Relaxed surfaces of AuAg2Li3Al2Ga4O12 (C2/m)

Miller indices refer to the conventional cell with roughly a = 5.0 Å, b = 8.7 Å, c = 11.0 Å, beta = 90.0°. A slab's termination, or an adsorbate's site, needn't be the most stable one. Unless it was free, the lattice is the bulk crystal's, which may come from another functional.

A (001) slab (4 Ag, 4 Al, 2 Au, 8 Ga, 6 Li and 24 O atoms), relaxed in r2SCAN with the first 6 atoms held:
48
Lattice="5.0489 0 0 -0.0038 8.7428 0 0 0 25.3622" pbc="T T F"
Au 0 0 12.681
Ag 2.519 1.46 12.681
Ag 0.004 2.911 12.681
Au 2.523 4.371 12.681
Ag 5.041 5.832 12.681
Ag 2.527 7.283 12.681
Li 2.522 1.345 7.594
Li 5.033 2.935 7.629
Li 0.054 5.906 7.568
O 4.21 1.481 8.498
O 1.631 2.8 8.499
O 4.209 4.398 8.49
O 1.65 0.061 8.577
O 1.682 5.779 8.557
O 4.204 7.207 8.553
Al 3.333 5.827 9.52
Al 0.833 1.424 9.605
Ga 3.34 2.901 9.614
Ga 0.836 4.38 9.633
Ga 0.848 7.282 9.56
Ga 3.355 8.68 9.556
O 0.022 2.857 10.543
O 0.001 0.046 10.612
O 2.476 1.446 10.565
O 2.554 4.392 10.6
O 4.962 5.809 10.566
O 2.531 7.215 10.552
O 2.523 4.346 14.724
O 5.013 8.7 14.737
O 2.528 1.515 14.814
O 0.067 2.936 14.809
O 5.012 5.897 14.843
O 2.582 7.299 14.824
Ga 1.699 0.043 15.719
Ga 1.677 5.825 15.728
Ga 4.196 1.531 15.814
Al 1.671 2.9 15.811
Ga 4.265 4.38 15.842
Al 4.226 7.284 15.793
O 0.844 1.464 16.79
O 3.293 2.986 16.801
O 0.941 4.354 16.799
O 3.334 5.874 16.882
O 0.821 7.382 16.866
O 3.449 8.666 16.863
Li 2.489 7.308 17.734
Li 0.035 0.137 17.772
Li 2.516 4.328 17.802

A (001) slab (4 Ag, 4 Al, 2 Au, 8 Ga, 6 Li and 24 O atoms), relaxed in r2SCAN:
48
Lattice="5.0489 0 0 -0.0038 8.7428 0 0 0 25.3622" pbc="T T F"
Li 0.024 2.919 7.609
Li 0.087 5.804 7.612
Li 0.022 8.7 7.595
O 4.298 1.423 8.494
O 4.201 4.392 8.484
O 4.228 7.237 8.476
O 1.583 0.022 8.582
O 1.607 2.869 8.581
O 1.683 5.79 8.576
Ga 3.318 2.89 9.529
Al 3.328 5.82 9.508
Ga 3.301 8.727 9.516
Al 0.849 1.448 9.622
Ga 0.856 7.26 9.65
Ga 0.841 4.352 9.658
O 2.482 1.439 10.545
O 2.575 7.227 10.536
O 5.04 0.032 10.626
O 5.02 2.848 10.559
O 2.563 4.403 10.611
O 4.953 5.813 10.554
Au 5.029 0.001 12.685
Ag 2.527 1.462 12.674
Ag 5.044 2.91 12.688
Au 2.543 4.371 12.677
Ag 5.031 5.832 12.69
Ag 2.537 7.283 12.673
O 2.532 4.339 14.736
O 2.551 1.523 14.803
O 0.041 2.933 14.817
O 4.993 5.887 14.826
O 2.614 7.301 14.808
O 5.004 8.711 14.751
Ga 1.681 0.019 15.704
Al 1.673 2.924 15.74
Ga 1.663 5.855 15.712
Ga 4.254 1.482 15.833
Ga 4.266 4.387 15.846
Al 4.239 7.294 15.854
O 0.916 1.503 16.781
O 0.939 4.349 16.78
O 0.836 7.324 16.786
O 3.273 2.949 16.868
O 3.34 5.877 16.886
O 3.367 8.722 16.878
Li 2.499 1.452 17.753
Li 2.497 4.414 17.767
Li 2.431 7.31 17.751

A (001) slab (2 Ag, 2 Al, 1 Au, 4 Ga, 3 Li and 12 O atoms), relaxed in r2SCAN with the first 9 atoms held:
24
Lattice="5.047 0 0 -2.5235 4.373 0 0 0 23.2984" pbc="T T F"
Al 1.673 0 10.308
Ga 4.181 1.466 10.294
Ga 1.658 2.907 10.294
O 3.309 0 11.35
O 0.835 1.399 11.351
O -1.689 2.974 11.351
Li 5.024 0 12.681
Li 2.501 1.443 12.681
Li -0.023 2.93 12.681
Au 0.015 0 7.107
Ag 2.541 1.457 7.097
Ag 0.017 2.916 7.097
O 0.033 0 9.301
O 2.477 1.413 9.305
O -0.046 2.96 9.305
O 1.707 0 13.913
O 4.157 1.419 13.905
O 1.634 2.954 13.905
Al 3.348 0 14.997
Ga 0.824 1.459 15.121
Ga 3.347 2.914 15.121
O 4.959 0 15.901
O 2.543 1.396 15.903
O 0.02 2.977 15.903

A (001) slab (2 Ag, 2 Al, 1 Au, 4 Ga, 3 Li and 12 O atoms), relaxed in r2SCAN with the first 9 atoms held:
24
Lattice="5.047 0 0 -2.5235 4.373 0 0 0 23.2984" pbc="T T F"
Al 1.673 0 10.308
Ga 4.181 1.466 10.294
Ga 1.658 2.907 10.294
O 3.309 0 11.35
O 0.835 1.399 11.351
O -1.689 2.974 11.351
Li 5.024 0 12.681
Li 2.501 1.443 12.681
Li -0.023 2.93 12.681
Au 0.136 0 7.107
Ag 2.666 1.458 7.103
Ag 0.142 2.915 7.103
O 0.033 0 9.3
O 2.477 1.413 9.304
O -0.047 2.96 9.304
O 1.707 0 13.921
O 4.159 1.419 13.914
O 1.635 2.954 13.914
Al 3.344 0 15.013
Ga 0.82 1.458 15.125
Ga 3.343 2.915 15.125
O 4.957 0 15.914
O 2.537 1.398 15.916
O 0.014 2.975 15.916

A (102) slab (12 Ag, 12 Al, 6 Au, 24 Ga, 18 Li and 72 O atoms), relaxed in r2SCAN:
144
Lattice="8.746 0 0 0 14.9324 0 0 0 24.5401" pbc="T T F"
O 2.969 8.633 7.198
O 5.777 8.633 7.198
O 0 8.568 7.257
Ga 1.462 9.841 7.388
Ga 7.284 9.841 7.388
O 0 11.145 7.38
Al 4.373 9.86 7.475
O 2.966 11.123 7.475
O 5.78 11.123 7.475
Li 1.492 12.5 7.638
Li 4.373 12.534 7.65
Li 7.254 12.5 7.638
Ag 1.486 5.107 7.67
Au 4.373 5.123 7.74
Ag 7.26 5.107 7.67
O 2.97 1.76 7.985
O 5.776 1.76 7.985
O 0 1.873 8.029
O 0 14.218 7.984
O 2.98 14.194 7.987
O 5.766 14.194 7.987
Ga 1.477 0.606 8.171
Al 4.373 0.572 8.193
Ga 7.269 0.606 8.171
O 4.373 6.733 9.022
O 1.409 6.805 8.982
O 7.337 6.805 8.982
Ga 2.891 8.079 9.031
Ga 5.855 8.079 9.031
Al 0 8.093 9.06
O 4.373 9.417 9.318
Au 0 3.403 9.373
Ag 2.93 3.358 9.365
Ag 5.816 3.358 9.365
O 1.414 9.392 9.357
O 7.332 9.392 9.357
Li 0 10.907 9.541
Li 2.903 10.892 9.557
Li 5.843 10.892 9.557
O 1.394 12.459 9.833
O 7.352 12.459 9.833
O 4.373 12.419 9.893
Ga 2.903 13.734 9.925
Ga 5.843 13.734 9.925
Al 0 13.762 9.908
O 1.414 0.104 10.027
O 7.332 0.104 10.027
O 4.373 0.204 10.016
O 0 4.9 10.795
O 2.96 4.986 10.769
O 5.786 4.986 10.769
Ga 1.467 6.311 10.871
Al 4.373 6.3 10.907
Ga 7.279 6.311 10.871
O 0 7.637 11.01
O 2.972 7.593 11.044
O 5.774 7.593 11.044
Ag 1.449 1.729 11.341
Ag 7.297 1.729 11.341
Li 4.373 9.173 11.345
Au 4.373 1.729 11.355
Li 1.44 9.166 11.359
Li 7.306 9.166 11.359
O 2.971 10.765 11.718
O 5.775 10.765 11.718
O 0 10.737 11.755
Ga 1.468 12.062 11.827
Al 4.373 12.064 11.806
Ga 7.279 12.062 11.827
O 0 13.42 11.824
O 2.958 13.331 11.854
O 5.788 13.331 11.854
O 4.373 3.226 12.716
O 1.415 3.315 12.686
O 7.331 3.315 12.686
Al 0 4.582 12.734
Ga 2.905 4.584 12.713
Ga 5.841 4.584 12.713
O 1.402 5.881 12.822
O 4.373 5.909 12.785
O 7.344 5.881 12.822
Li 0 7.472 13.195
Li 2.933 7.48 13.181
Li 5.813 7.48 13.181
Au 0 14.917 13.185
Ag 2.924 14.917 13.199
Ag 5.822 14.917 13.199
O 4.373 9.008 13.53
O 1.401 9.053 13.496
O 7.345 9.053 13.496
Al 0 10.345 13.633
Ga 2.906 10.335 13.669
Ga 5.84 10.335 13.669
O 4.373 11.746 13.746
O 1.413 11.659 13.771
O 7.333 11.659 13.771
O 0 1.51 14.524
O 2.959 1.61 14.514
O 5.787 1.61 14.514
Ga 1.47 2.912 14.615
Al 4.373 2.884 14.632
Ga 7.276 2.912 14.615
O 0 4.227 14.647
O 2.979 4.187 14.707
O 5.767 4.187 14.707
Li 4.373 5.739 14.999
Li 1.47 5.754 14.983
Li 7.276 5.754 14.983
O 0 7.229 15.222
O 2.959 7.254 15.183
O 5.787 7.254 15.183
Au 4.373 13.243 15.167
Ag 1.443 13.288 15.175
Ag 7.303 13.288 15.175
Ga 1.482 8.567 15.509
Al 4.373 8.552 15.48
Ga 7.264 8.567 15.509
O 0 9.913 15.518
O 2.964 9.841 15.558
O 5.782 9.841 15.558
Al 0 1.141 16.347
Ga 2.896 1.108 16.369
Ga 5.85 1.108 16.369
O 4.373 14.773 16.511
O 4.373 2.428 16.557
O 1.393 2.452 16.553
O 7.353 2.452 16.553
O 1.403 14.886 16.555
O 7.343 14.886 16.555
Au 0 11.523 16.801
Li 0 4.112 16.89
Li 2.881 4.146 16.902
Li 5.865 4.146 16.902
Ag 2.887 11.539 16.87
Ag 5.859 11.539 16.87
O 1.407 5.523 17.065
O 7.339 5.523 17.065
Al 0 6.786 17.065
O 4.373 5.501 17.16
Ga 2.911 6.805 17.152
Ga 5.835 6.805 17.152
O 1.404 8.013 17.343
O 7.342 8.013 17.343
O 4.373 8.077 17.283

A (010) slab (6 Ag, 6 Al, 3 Au, 12 Ga, 9 Li and 36 O atoms), relaxed in r2SCAN:
72
Lattice="5.047 0 0 -0.0453 10.9622 0 0 0 26.0778" pbc="T T F"
Ag 0 0 7.121
O 0.281 2.139 7.155
O 4.721 8.823 7.155
O 3.348 4.078 7.302
O 1.654 6.884 7.302
Ga 1.823 3.081 7.38
Li -0.023 5.481 7.408
Ga 3.179 7.881 7.38
Al 4.332 3.056 8.541
Al 0.669 7.906 8.541
Au 2.524 0 8.645
O 0.827 4.193 8.643
Li 2.501 5.481 8.589
O 4.175 6.769 8.643
O 2.735 2.012 8.691
O 2.267 8.95 8.691
O 0.077 2.148 10.04
O 4.925 8.814 10.04
Ag 0 0 10.081
O 3.417 4.135 10.077
Li -0.023 5.481 10.132
O 1.585 6.827 10.077
Ga 1.756 3.107 10.173
Ga 3.245 7.855 10.173
Ag 2.524 0 11.584
O 2.559 2.121 11.636
Ga 4.256 3.093 11.553
O 0.9 4.152 11.643
Li 2.501 5.481 11.607
O 4.102 6.811 11.643
Ga 0.746 7.87 11.553
O 2.443 8.842 11.636
Au 0 0 13.039
O 0.106 2.065 13.039
Al 1.748 3.103 13.039
O 3.371 4.148 13.039
Li -0.023 5.481 13.039
O 1.63 6.815 13.039
Al 3.253 7.859 13.039
O 4.896 8.897 13.039
O 2.559 2.121 14.442
O 0.9 4.152 14.435
O 4.102 6.811 14.435
O 2.443 8.842 14.442
Ag 2.524 0 14.494
Ga 4.256 3.093 14.525
Li 2.501 5.481 14.471
Ga 0.746 7.87 14.525
Ga 1.756 3.107 15.905
Li -0.023 5.481 15.946
Ga 3.245 7.855 15.905
Ag 0 0 15.997
O 0.077 2.148 16.038
O 3.417 4.135 16.001
O 1.585 6.827 16.001
O 4.925 8.814 16.038
Au 2.524 0 17.433
O 2.735 2.012 17.387
O 0.827 4.193 17.435
O 4.175 6.769 17.435
O 2.267 8.95 17.387
Al 4.332 3.056 17.537
Li 2.501 5.481 17.489
Al 0.669 7.906 17.537
Ga 1.823 3.081 18.698
Li -0.023 5.481 18.67
Ga 3.179 7.881 18.698
O 3.348 4.078 18.776
O 1.654 6.884 18.776
O 0.281 2.139 18.923
O 4.721 8.823 18.923
Ag 0 0 18.957

A (110) slab (6 Ag, 6 Al, 3 Au, 12 Ga, 9 Li and 36 O atoms), relaxed in r2SCAN with the first 24 atoms held:
72
Lattice="5.0489 0 0 -0.0226 10.9623 0 0 0 26.1164" pbc="T T F"
O 2.463 2.126 11.582
Al 0.836 3.103 11.594
O 4.255 4.146 11.571
Li 2.5 5.476 11.599
O 0.846 6.807 11.625
Ga 4.189 7.863 11.606
O 2.485 8.826 11.645
Ag 2.496 10.957 11.594
O 0.015 2.121 12.995
Ga 3.36 3.083 13.034
O 1.654 4.14 13.015
Li 0 5.471 13.041
Al 1.664 7.844 13.046
Ag -0.019 10.952 13.045
O 3.294 6.8 13.068
O 0.037 8.821 13.058
O 2.541 2.048 14.545
Ga 0.82 3.078 14.499
O 4.151 4.136 14.544
Li 2.511 5.466 14.506
O 0.871 6.795 14.467
Ga 4.202 7.853 14.512
O 2.481 8.883 14.466
Au 2.5 10.947 14.506
O 4.676 2.109 7.093
Ag 5.003 10.95 7.105
O 1.804 4.035 7.228
O 0.228 8.815 7.179
O 3.301 6.851 7.322
Li 4.834 5.562 7.419
Ga 1.77 7.858 7.403
Al 3.242 3.053 7.479
Ga 0.74 3.016 8.473
O 4.166 4.158 8.62
Li 2.43 5.441 8.59
Al 4.262 7.902 8.574
Ag 2.504 10.941 8.639
O 2.418 2.042 8.706
O 0.762 6.771 8.679
O 2.67 8.883 8.719
Au 0.001 0.006 10.098
O 5.019 2.079 10.127
O 3.404 6.829 10.114
O 0.018 8.889 10.062
Ga 3.302 3.109 10.176
O 1.631 4.147 10.186
Li 0.008 5.466 10.183
Ga 1.716 7.858 10.174
Al 3.319 3.088 15.928
O 1.721 4.128 15.932
Li 5.032 5.444 15.92
Ga 1.697 7.843 15.928
O 4.948 2.127 15.978
O 3.367 6.802 15.979
O 0.008 8.784 16.045
Ag 5.016 10.941 16.009
O 2.439 2.031 17.272
O 4.169 4.123 17.438
O 2.642 8.848 17.374
Ga 0.759 2.997 17.522
Li 2.42 5.404 17.508
O 0.731 6.725 17.485
Al 4.233 7.861 17.5
Ag 2.493 10.922 17.456
Ga 3.239 2.958 18.704
Li 4.782 5.517 18.676
Ga 1.751 7.84 18.695
O 3.285 6.833 18.787
O 1.738 3.983 18.879
O 0.197 8.834 18.907
O 4.771 1.969 18.975
Au 5.003 10.882 18.971
